Relaxed crystal structures

MnRhGe (Pnma), relaxed in r2SCAN:
{"group": "Pnma", "cell": {"a": 6.179, "b": 3.915, "c": 7.385}, "sites": [["Mn", "4c", 0.0306, 0.25, 0.186], ["Rh", "4c", 0.161, 0.25, 0.5636], ["Ge", "4c", 0.7669, 0.25, 0.6212]]}

MnRhGe (Ima2), relaxed in r2SCAN:
{"group": "Ima2", "cell": {"a": 7.171, "b": 11.254, "c": 6.552}, "sites": [["Mn", "4b", 0.25, 0.0072, 0], ["Mn", "4b", 0.25, 0.2162, 0.3719], ["Mn", "4b", 0.25, 0.6935, 0.8926], ["Rh", "4a", 0, 0, 0.3359], ["Rh", "8c", 0.0301, 0.6281, 0.223], ["Ge", "4b", 0.25, 0.0245, 0.5943], ["Ge", "8c", 0.0043, 0.6672, 0.5917]]}

MnPtGe (P-62m), relaxed in r2SCAN:
{"group": "P-62m", "cell": {"a": 6.537, "c": 3.8}, "sites": [["Mn", "3f", 0.4186, 0, 0], ["Pt", "3g", 0.7418, 0, 0.5], ["Ge", "1a", 0, 0, 0], ["Ge", "2d", "1/3", "2/3", 0.5]]}

MnPdGe (Ima2), relaxed in r2SCAN:
{"group": "Ima2", "cell": {"a": 7.278, "b": 11.388, "c": 6.674}, "sites": [["Mn", "4b", 0.25, 0.0065, 0], ["Mn", "4b", 0.25, 0.2224, 0.3536], ["Mn", "4b", 0.25, 0.6952, 0.8762], ["Pd", "4a", 0, 0, 0.3233], ["Pd", "8c", 0.0392, 0.6258, 0.2146], ["Ge", "4b", 0.25, 0.0325, 0.5821], ["Ge", "8c", 0.0052, 0.6684, 0.5811]]}

Mn3PdGe4 (R3), relaxed in r2SCAN:
{"group": "R3", "cell": {"a": 6.908, "c": 8.599}, "sites": [["Mn", "9b", 0.3521, 0.43, 0.2883], ["Pd", "3a", 0, 0, 0.1391], ["Ge", "3a", 0, 0, 0.8428], ["Ge", "9b", 0.2947, 0.8928, 0.0602]]}

MnPdGe (P-62m), relaxed in r2SCAN:
{"group": "P-62m", "cell": {"a": 7.09, "c": 3.098}, "sites": [["Mn", "3f", 0.3785, 0, 0], ["Pd", "3g", 0.7084, 0, 0.5], ["Ge", "1a", 0, 0, 0], ["Ge", "2d", "1/3", "2/3", 0.5]]}

Mn3Pd2Ge4 (Pm), relaxed in r2SCAN:
{"group": "Pm", "cell": {"a": 6.3, "b": 3.846, "c": 6.762, "beta": 116.68}, "sites": [["Mn", "1a", 0, 0, 0], ["Mn", "1a", 0.1424, 0, 0.5768], ["Mn", "1a", 0.5367, 0, 0.375], ["Pd", "1b", 0.3099, 0.5, 0.9643], ["Pd", "1b", 0.8193, 0.5, 0.281], ["Ge", "1a", 0.5994, 0, 0.0122], ["Ge", "1b", 0.217, 0.5, 0.2936], ["Ge", "1b", 0.5159, 0.5, 0.7021], ["Ge", "1b", 0.8906, 0.5, 0.6681]]}

Mn4Pd2Ge3 (Amm2), relaxed in r2SCAN:
{"group": "Amm2", "cell": {"a": 3.72, "b": 11.302, "c": 6.628}, "sites": [["Mn", "2a", 0, 0, 0.393], ["Mn", "4d", 0, 0.2093, 0.7701], ["Mn", "2b", 0.5, 0, 0.7251], ["Pd", "4e", 0.5, 0.372, 0.6091], ["Ge", "2a", 0, 0, -0.0272], ["Ge", "4e", 0.5, 0.3346, -0.0198]]}

Mn6Pd7Ge5 (Imm2), relaxed in r2SCAN:
{"group": "Imm2", "cell": {"a": 6.375, "b": 12.26, "c": 7.041}, "sites": [["Mn", "2a", 0, 0, 0.3838], ["Mn", "4d", 0, 0.1822, 0.8206], ["Mn", "2b", 0, 0.5, 0.878], ["Mn", "4d", 0, 0.3056, 0.3051], ["Pd", "2a", 0, 0, 0.0102], ["Pd", "4c", 0.2703, 0, 0.7075], ["Pd", "8e", 0.2745, 0.1499, 0.1476], ["Ge", "2b", 0, 0.5, 0.5005], ["Ge", "8e", 0.2515, 0.3342, 0.0003]]}

Mn9Pd10Ge8 (R3m), relaxed in r2SCAN:
{"group": "R3m", "cell": {"a": 12.294, "c": 9.374}, "sites": [["Mn", "9b", 0.8777, 0.1223, -0.0022], ["Mn", "9b", 0.8723, 0.1277, 0.3333], ["Mn", "9b", 0.8737, 0.1263, 0.6715], ["Pd", "3a", 0, 0, -0.0086], ["Pd", "9b", 0.0991, 0.9009, 0.181], ["Pd", "9b", 0.0933, 0.9067, 0.5027], ["Pd", "9b", 0.1037, 0.8963, 0.818], ["Ge", "3a", 0, 0, 0.3225], ["Ge", "3a", 0, 0, 0.6917], ["Ge", "18c", 0.004, 0.3361, 0.1674]]}

Mn9Pd10Ge8 (R3), relaxed in r2SCAN:
{"group": "R3", "cell": {"a": 12.467, "c": 9.084}, "sites": [["Mn", "9b", 0.8721, 0.7888, 0.1559], ["Mn", "9b", 0.8809, 0.8039, 0.5], ["Mn", "9b", 0.8699, 0.7833, 0.8382], ["Pd", "3a", 0, 0, -0.0039], ["Pd", "9b", 0.7451, 0.8923, 0.0008], ["Pd", "9b", 0.7684, 0.9055, 0.3268], ["Pd", "9b", 0.7696, 0.9038, 0.6706], ["Ge", "3a", 0, 0, 0.2958], ["Ge", "3a", 0, 0, 0.7068], ["Ge", "9b", 0.6619, -0.0024, 0.1665], ["Ge", "9b", 0.3378, 0.0002, -0.0021]]}

Mn9Pd10Ge8 (Cm), relaxed in r2SCAN:
{"group": "Cm", "cell": {"a": 9.41, "b": 12.342, "c": 9.356, "beta": 131.45}, "sites": [["Mn", "2a", 0, 0, 0.005], ["Mn", "4b", 0.208, 0.1891, 0.1489], ["Mn", "2a", 0.6408, 0, 0.4414], ["Mn", "4b", 0.2172, 0.1901, 0.8228], ["Mn", "2a", 0.6424, 0, 0.1015], ["Mn", "4b", 0.2111, 0.1862, 0.4808], ["Pd", "2a", 0.6344, 0, 0.7662], ["Pd", "2a", 0.309, 0, 0.0494], ["Pd", "4b", 0.8819, 0.1561, 0.7565], ["Pd", "2a", 0.2881, 0, 0.7091], ["Pd", "4b", 0.8856, 0.1466, 0.4349], ["Pd", "2a", 0.299, 0, 0.3675], ["Pd", "4b", 0.8822, 0.1531, 0.1045], ["Ge", "2a", 0.0122, 0, 0.6972], ["Ge", "2a", 0.0132, 0, 0.3439], ["Ge", "4b", 0.0242, 0.3375, 0.5264], ["Ge", "4b", 0.0242, 0.3419, 0.8573], ["Ge", "4b", 0.0288, 0.3385, 0.1966]]}
